Relaxed structures from a DFT study of a Si dangling bond (backed by three Si) near the interface of HfO2/SiO2 on Si(001)

They can include metastable forms and reference structures, such as a clean host or a free molecule. Learned potentials proposed many of the starting structures, and made any amorphous part.

A periodic cell (H7Hf66O260Si244, charge -1), relaxed in HSE06:
577
Lattice="10.8885 10.8885 0 -10.8885 10.8885 0 1.0762 -0.3654 37.9438" pbc="T T T"
O -2.562 8.107 0.205
O -8.029 13.608 0.15
O 2.859 13.609 0.151
O -2.563 18.995 0.204
Si -1.42 9.26 0.267
Si -6.852 14.732 0.292
Si 4.036 14.732 0.293
Si -1.42 20.148 0.267
Si 1.602 1.723 0.425
Si 2.01 7.049 0.376
Si -6.78 9.385 0.432
Si 4.108 9.385 0.432
Si 1.601 12.611 0.425
Si 2.01 17.937 0.376
Si -3.681 6.969 0.5
Si -3.681 17.857 0.5
Si -1.708 3.567 0.624
Si -3.379 12.678 0.584
Si 7.509 12.678 0.585
Si -1.708 14.456 0.623
Si 0.248 8.142 1.549
Si 0.248 19.031 1.549
Si -8.056 10.937 1.627
Si 2.831 10.937 1.627
Si 3.029 5.455 1.718
Si -5.249 8.188 1.75
Si 5.639 8.188 1.749
Si -2.403 10.897 1.718
Si 8.486 10.897 1.718
Si -5.214 13.663 1.665
Si 5.674 13.663 1.666
Si 3.029 16.344 1.719
Si -2.575 5.381 1.804
Si -2.575 16.27 1.804
Si 0.107 2.757 1.858
Si 0.106 13.646 1.858
Si -1.098 6.79 2.998
Si -9.358 9.529 3.001
Si 1.53 9.529 3.001
Si -3.852 9.566 3.05
Si 7.037 9.565 3.049
Si -6.615 12.262 2.983
Si 4.272 12.262 2.983
Si -1.098 17.678 2.997
Si 1.563 4.154 3.07
Si -6.544 6.796 3.126
Si 4.345 6.795 3.126
Si 1.562 15.043 3.07
Si -1.101 1.286 3.192
Si -3.962 4.104 3.16
Si -1.102 12.176 3.192
Si -3.962 14.992 3.16
Si -2.537 2.703 4.434
Si 0.215 5.484 4.44
Si -7.974 8.186 4.385
Si -2.481 8.16 4.371
Si 2.914 8.185 4.383
Si -5.256 10.911 4.386
Si 5.631 10.909 4.383
Si -7.958 13.624 4.379
Si -2.538 13.592 4.435
Si 2.929 13.625 4.379
Si 0.215 16.373 4.441
Si -2.48 19.048 4.371
Si -5.244 5.464 4.536
Si -10.629 10.832 4.496
Si 0.258 10.832 4.496
Si -5.244 16.351 4.536
Si -1.154 4.087 5.77
Si 4.254 4.077 5.802
Si -3.83 6.833 5.802
Si 1.57 6.842 5.777
Si -6.601 9.54 5.76
Si -1.151 9.494 5.794
Si 4.286 9.537 5.759
Si -3.905 12.249 5.779
Si 6.982 12.246 5.774
Si -9.28 12.255 5.786
Si 1.606 12.257 5.786
Si -1.155 14.976 5.771
Si 4.252 14.968 5.802
Si -3.829 17.719 5.802
Si 1.57 17.73 5.777
Si -1.149 20.381 5.794
Si 0.215 2.724 7.128
Si 2.911 5.468 7.131
Si -5.225 8.189 7.136
Si 5.662 8.185 7.135
Si -2.526 10.882 7.112
Si 8.363 10.882 7.107
Si -5.25 13.613 7.139
Si 0.213 13.613 7.131
Si 5.639 13.613 7.132
Si 2.912 16.36 7.133
Si -2.495 5.445 7.16
Si 0.207 8.154 7.161
Si -7.934 10.903 7.159
Si 2.952 10.902 7.156
Si -2.495 16.332 7.163
Si 0.211 19.044 7.163
Si -1.172 1.357 8.467
Si -3.89 4.078 8.489
Si 1.564 4.111 8.484
Si -6.593 6.81 8.489
Si -1.146 6.806 8.531
Si 4.297 6.802 8.488
Si -9.313 9.525 8.497
Si -3.862 9.546 8.501
Si 1.569 9.527 8.494
Si 7.029 9.543 8.495
Si -1.174 12.248 8.473
Si -6.571 12.263 8.524
Si 4.314 12.265 8.516
Si -3.888 14.965 8.495
Si 1.561 15.003 8.484
Si -1.141 17.692 8.532
Si 2.952 2.78 9.834
Si 2.952 8.177 9.849
Si 0.162 10.863 9.825
Si 11.059 10.868 9.819
Si 8.352 13.595 9.844
Si 2.955 13.673 9.829
Si -5.236 5.444 9.851
Si 0.211 5.44 9.875
Si 5.645 5.434 9.862
Si -7.927 8.186 9.862
Si -2.525 8.173 9.874
Si 8.37 8.176 9.872
Si -5.194 10.909 9.873
Si 5.697 10.911 9.86
Si -2.546 13.588 9.856
Si 0.215 16.333 9.883
Si 1.568 1.368 11.066
Si 1.56 12.267 11.058
Si -1.201 4.085 11.185
Si -3.912 6.822 11.213
Si 1.585 6.819 11.207
Si 6.989 6.812 11.207
Si -6.529 9.536 11.211
Si 4.356 9.532 11.185
Si -1.202 14.972 11.184
Si 1.592 17.712 11.215
Si 4.319 4.088 11.276
Si -1.195 9.54 11.265
Si 9.713 9.535 11.256
Si -3.864 12.242 11.295
Si 7.03 12.247 11.275
Si 4.314 14.999 11.26
Si 0.18 2.653 12.413
Si -7.904 10.99 12.41
Si 2.967 10.973 12.386
Si 0.175 13.542 12.419
Si -2.548 5.471 12.55
Si 2.962 5.51 12.591
Si -5.192 8.197 12.645
Si 0.214 8.168 12.563
Si 5.683 8.179 12.619
Si 5.681 13.624 12.64
Si -2.55 16.349 12.563
Si 2.984 16.422 12.605
Si 0.238 19.077 12.577
Si -2.585 10.826 12.711
Si 8.338 10.853 12.683
Si -5.238 13.581 12.678
Si 1.541 4.029 13.697
Si -9.185 9.602 13.742
Si 1.664 9.603 13.723
Si 1.537 14.94 13.681
Si -1.169 6.824 13.918
Si -1.11 12.206 13.901
Si 4.28 12.207 13.907
Si 9.796 12.212 13.91
Si -1.152 17.71 13.908
Si -3.875 4.136 14.001
Si 4.252 6.919 14.03
Si -6.561 12.111 13.986
Si -3.881 15 14.002
Si -6.641 6.964 14.051
Si 7.008 9.481 14.131
Si -3.965 9.529 14.192
Si 2.66 2.494 15.036
Si 0.045 5.18 15.035
Si 2.619 13.412 15.041
Si 0.049 16.071 15.042
Si 0.579 0.186 15.139
Si 0.559 11.08 15.137
Si -2.163 2.976 15.154
Si 3.28 8.779 15.194
Si -7.522 8.871 15.227
Si 5.098 10.404 15.205
Si -2.159 13.858 15.162
Si -5.035 5.788 15.285
Si 5.86 5.765 15.291
Si 8.245 7.844 15.444
Si -2.671 7.884 15.438
Si -5.717 10.491 15.536
O 1.562 1.408 15.582
O -1.048 4.087 15.645
O 1.563 12.287 15.579
O -1.044 14.975 15.643
O 7.066 6.765 15.746
O -3.818 6.766 15.752
H 0.826 5.804 16.126
H 0.83 16.69 16.134
O 3.047 3.337 16.38
O 3.043 14.221 16.386
O 0.323 10.261 16.543
O -2.699 13.093 16.5
O 8.162 13.102 16.488
O 0.321 21.153 16.547
H 5.375 10.83 16.607
O 5.128 5.41 16.705
O 2.501 8.667 16.668
O 5.139 16.277 16.698
O 2.497 19.556 16.659
O -1.978 8.108 16.933
O -1.98 18.991 16.936
Si 1.292 9.374 17.51
Si 1.303 20.262 17.502
Si 2.585 3.394 17.921
Si 2.585 14.287 17.931
O -4.409 14.445 17.891
O 6.466 14.421 17.924
O -0.848 5.937 17.983
Si -3.022 13.619 17.988
Si 7.865 13.614 17.987
O -0.846 16.826 17.984
O 1.069 4.005 18.063
Si 5.312 4.648 18.104
O 1.068 14.89 18.07
Si 5.315 15.537 18.105
Si -1.098 7.527 18.166
O 0.341 8.265 18.202
Si -1.088 18.417 18.173
O 0.344 19.156 18.2
O -1.668 3.496 18.472
O -1.667 14.39 18.481
O 3.824 4.215 18.608
Si -0.387 4.513 18.62
O -8.235 12.809 18.552
O 2.662 12.807 18.553
O 3.823 15.11 18.61
Si -0.388 15.405 18.627
O -8.929 10.27 18.684
O 1.968 10.274 18.676
O 7.495 12.385 18.947
O -3.408 12.416 18.97
O -4.952 5.575 19.285
O 5.934 5.57 19.287
Si -8.831 11.662 19.495
Si 2.061 11.664 19.499
O -1.859 7.766 19.615
O -1.858 18.656 19.616
O 0.554 1.279 19.879
O 0.558 12.167 19.878
O -4.219 10.097 19.976
O 6.664 10.09 19.97
O -0.182 4.742 20.199
Si 7.535 11.447 20.242
Si -3.355 11.456 20.245
O -0.178 15.638 20.204
O 9.122 11.147 20.468
O -1.765 11.156 20.458
Si -4.519 5.197 20.797
Si -4.519 16.085 20.799
O -7.968 11.505 20.851
O 2.926 11.501 20.85
Si -0.497 11.933 21.049
Si -0.497 1.041 21.05
O -3.078 4.55 21.094
O -3.077 15.44 21.097
Si -1.694 7.998 21.21
Si -1.691 18.887 21.212
Hf -4.896 8.81 21.276
Hf 5.994 8.807 21.284
O -5.622 15.063 21.441
O 5.266 15.063 21.436
O -4.532 6.669 21.5
O 6.36 6.669 21.5
O -0.545 8.961 21.628
O -3.821 12.119 21.636
O 7.059 12.118 21.625
O -0.54 19.848 21.626
O 3.242 5.784 21.671
O 3.243 16.672 21.672
Hf -1.179 4.479 21.808
Hf -1.179 15.368 21.811
O -0.857 2.425 21.895
O -6.738 8.252 21.897
O 4.15 8.251 21.888
O -0.854 13.316 21.894
O -3.048 8.56 22.024
O 7.845 8.562 22.026
O -1.576 6.586 22.061
O -1.574 17.476 22.063
O 2.836 3.176 22.174
Si 3.876 4.392 22.195
O 1.554 7.73 22.15
O 2.838 14.062 22.171
Si 3.877 15.279 22.194
O 1.554 18.615 22.155
O 0.166 0.298 22.331
O 0.166 11.187 22.329
Si 3.012 7.212 22.373
Si 3.013 18.099 22.376
O -5.466 10.267 22.57
O 5.421 10.268 22.571
Hf -7.766 11.948 22.756
Hf 3.123 11.948 22.759
O 0.379 4.822 23.146
Hf 0.695 9.258 23.128
O 0.38 15.71 23.148
Hf 0.697 20.146 23.13
Hf -3.32 6.644 23.312
O -8.294 9.985 23.279
O 2.595 9.984 23.278
Hf -3.318 17.532 23.314
Hf -4.317 11.753 23.516
Hf 6.572 11.754 23.513
O -6.01 12.835 23.566
O 4.879 12.836 23.566
O 1.581 1.841 23.723
O 1.582 12.73 23.724
O -4.427 5.022 23.829
O 3.834 15.507 23.849
O -4.426 15.912 23.83
Hf -0.456 1.565 23.941
O 3.833 4.621 23.851
O -2.042 4.882 23.944
Hf -0.456 12.454 23.942
O -2.041 15.771 23.945
O 3.342 7.231 24.046
O 5.875 7.62 24.047
O -2.486 12.889 24.004
O 8.4 12.889 24
O 3.342 18.116 24.049
O -5.013 7.618 24.051
Hf -6.445 9.209 24.118
Hf 4.442 9.211 24.12
Hf 1.836 3.85 24.174
Hf 1.836 14.739 24.175
Hf -0.473 6.052 24.72
O 0.566 7.85 24.66
O -0.252 10.635 24.731
O 10.635 10.635 24.732
Hf -0.472 16.941 24.722
O 0.567 18.738 24.662
O -2.173 7.453 24.776
O -2.172 18.342 24.777
O -4.673 10.17 24.891
O 6.216 10.172 24.889
Hf 5.036 5.935 24.992
Hf -3.394 14.513 25.015
Hf 7.494 14.513 25.014
Hf 5.036 16.822 24.992
O -7.18 11.235 25.077
O 3.709 11.234 25.075
O 0.109 3.08 25.259
O 0.11 13.968 25.259
O 1.366 5.504 25.452
O -4.323 12.583 25.521
O 6.566 12.583 25.52
O 1.366 16.391 25.453
Hf -6.361 13.091 25.7
Hf 4.529 13.091 25.7
O 2.706 3.026 25.892
O 2.707 13.914 25.893
O -5.31 14.912 25.937
O 5.578 14.911 25.937
Hf 2.15 7.333 26.007
O -7.185 8.789 26.023
O 3.703 8.79 26.023
Hf 2.151 18.222 26.008
O -4.198 6.285 26.335
O 6.689 6.288 26.335
O 3.746 6.041 26.509
O -2.281 9.782 26.516
O 8.608 9.782 26.517
O 3.747 16.929 26.51
O -1.109 6.014 26.6
O -1.109 16.903 26.602
Hf -4.063 10.661 26.748
Hf 6.827 10.662 26.746
Hf -2.593 7.594 26.775
Hf 8.297 7.594 26.776
Hf -0.363 10.445 26.785
Hf 10.527 10.445 26.786
O 1.455 0.789 26.861
O -2.909 3.768 26.912
O 1.278 9.137 26.872
Hf -7.869 10.485 26.91
Hf 3.019 10.485 26.911
O 1.456 11.677 26.861
O -2.909 14.658 26.912
O 1.278 20.026 26.873
O -0.961 1.471 27.047
O -0.961 12.36 27.048
Hf 0.933 2.726 27.157
Hf 0.933 13.615 27.158
O 4.687 11.809 27.349
O -6.201 11.809 27.35
O -4.387 8.845 27.563
O 6.501 8.847 27.562
Hf -4.383 4.933 27.899
Hf -4.384 15.822 27.898
O -0.918 7.947 28.017
O -0.918 18.835 28.019
O 1.935 6.915 28.065
O 1.936 17.804 28.066
O -0.508 3.929 28.201
O -3.633 12.044 28.179
O 7.255 12.044 28.179
O -0.507 14.818 28.201
O 2.235 3.8 28.321
O 2.235 14.689 28.321
Hf -2.021 13.402 28.38
Hf 8.868 13.401 28.38
Hf 3.374 5.484 28.493
O -2.866 6.186 28.546
O -5.986 14.59 28.479
O 4.903 14.589 28.478
Hf 3.374 16.372 28.494
O -2.867 17.075 28.547
Hf -0.935 5.874 28.741
Hf -0.935 16.762 28.742
O -5.677 6.417 28.847
O 5.211 6.418 28.846
O -8.117 9.728 28.876
O 2.772 9.729 28.876
O -0.27 10.341 28.867
O 10.619 10.341 28.868
Hf 0.828 8.524 28.974
Hf 0.828 19.413 28.975
Hf -5.299 12.783 29.201
Hf 5.589 12.783 29.201
O 0.917 1.883 29.364
Hf -5.124 8.354 29.391
Hf 5.764 8.354 29.39
O 0.918 12.771 29.363
O -3.595 14.367 29.412
O 7.294 14.366 29.412
O -5.489 10.504 29.652
O 5.399 10.504 29.653
O -7.164 12.412 29.901
O 3.724 12.412 29.901
O 0.171 6.949 30.109
O 0.172 17.837 30.109
Hf 2.352 2.987 30.203
Hf 2.352 13.875 30.204
O -1.626 12.769 30.267
O 9.262 12.768 30.267
O 2.888 5.12 30.377
O -3.515 8.232 30.379
O 7.372 8.233 30.378
O 2.889 16.008 30.378
Hf -7.285 10.382 30.527
Hf 3.603 10.383 30.527
Hf 0 11.385 30.581
Hf 10.889 11.385 30.582
O -1.347 4.651 30.766
O -1.347 15.541 30.766
O -6.473 8.501 30.901
O 4.415 8.502 30.901
O 0.902 9.369 30.881
O 0.901 20.257 30.882
O -5.036 13.389 31.247
O 5.853 13.389 31.247
Hf -2.963 14.139 31.4
Hf 7.926 14.139 31.4
O 1.939 0.856 31.607
O 1.939 11.744 31.607
O 1.066 3.696 31.67
O 1.065 14.585 31.67
Si -3.174 8.419 31.944
Si 7.715 8.42 31.943
Si -0.304 4.502 31.979
Si -0.304 15.391 31.979
O 3.514 3.401 32.061
O -3.815 4.929 32.095
Hf 0.274 7.874 32.14
O 3.513 14.289 32.062
O -3.816 15.818 32.095
Hf 0.274 18.762 32.141
O -1.714 7.856 32.192
O -1.715 18.745 32.192
O 2.403 7.224 32.259
O -3.419 9.962 32.33
O 7.469 9.962 32.331
O -1.008 10.995 32.277
O 9.88 10.995 32.278
O 2.403 18.112 32.259
Hf 2.52 5.198 32.462
Si -6.061 13.493 32.515
Si 4.827 13.493 32.515
Hf 2.52 16.087 32.462
O 0.357 5.823 32.615
O -3.068 12.606 32.635
O 7.82 12.606 32.635
O 0.357 16.711 32.615
O -7.681 9.849 32.702
O 3.208 9.849 32.702
O -4.374 7.598 32.763
O 6.514 7.598 32.762
Si -2.473 11.147 32.932
Si 8.415 11.147 32.932
O -6.645 12.015 32.877
O 4.243 12.015 32.877
O 4.737 5.965 32.952
Hf -6.829 7.965 32.963
Hf 4.06 7.965 32.963
Si -8.153 11.37 32.996
Si 2.735 11.37 32.996
O 4.737 16.854 32.953
O -1.102 3.599 33.096
Si -4.504 5.95 33.104
Si 6.385 5.95 33.103
O -1.103 14.487 33.096
O 0.293 8.717 33.934
O -5.462 14.195 33.856
O 5.427 14.195 33.857
O 0.292 19.605 33.934
O 1.917 0.787 34.316
O 1.918 11.675 34.316
O 2.446 5.222 34.42
O 2.447 16.11 34.421
O -3.697 5.848 34.517
O -3.697 16.737 34.516
O -2.619 10.966 34.554
O 8.27 10.967 34.554
Si -0.896 3.44 34.755
O 3.421 7.635 34.818
Si -0.896 14.329 34.754
O 3.421 18.523 34.818
O 0.626 2.884 35.103
O 0.626 13.772 35.102
O 3.487 2.524 35.34
O -1.257 4.91 35.306
O -1.626 7.46 35.253
O -2.089 13.396 35.27
O 3.487 13.412 35.341
O 8.8 13.396 35.271
O -1.257 15.798 35.305
O -1.626 18.348 35.253
Si 2.451 6.471 35.443
Si -0.134 8.139 35.369
Si -5.777 13.675 35.385
Si 5.111 13.675 35.386
Si 2.451 17.359 35.443
Si -0.134 19.027 35.369
Si 1.958 1.946 35.46
Si -2.404 6.061 35.489
O -4.682 12.458 35.52
O 6.206 12.458 35.521
Si 1.958 12.835 35.46
Si -2.404 16.949 35.489
Si -3.071 12.135 35.572
Si 7.818 12.135 35.572
O 0.943 6.992 35.726
O 0.943 17.88 35.726
O -0.084 9.214 36.614
O -5.453 14.675 36.631
O 5.435 14.675 36.631
O -0.084 20.102 36.614
O 1.875 1.246 36.915
O 2.872 5.907 36.906
O 1.875 12.135 36.916
O 2.873 16.795 36.906
O -3.03 6.001 36.983
O -3.03 16.889 36.983
O -2.738 11.681 37.073
O 8.151 11.681 37.073
H -0.159 3.622 37.234
H -5.061 9.595 37.164
H 5.826 9.598 37.165
H -0.159 14.51 37.233
O -6.787 7.89 37.899
O 4.101 7.89 37.899
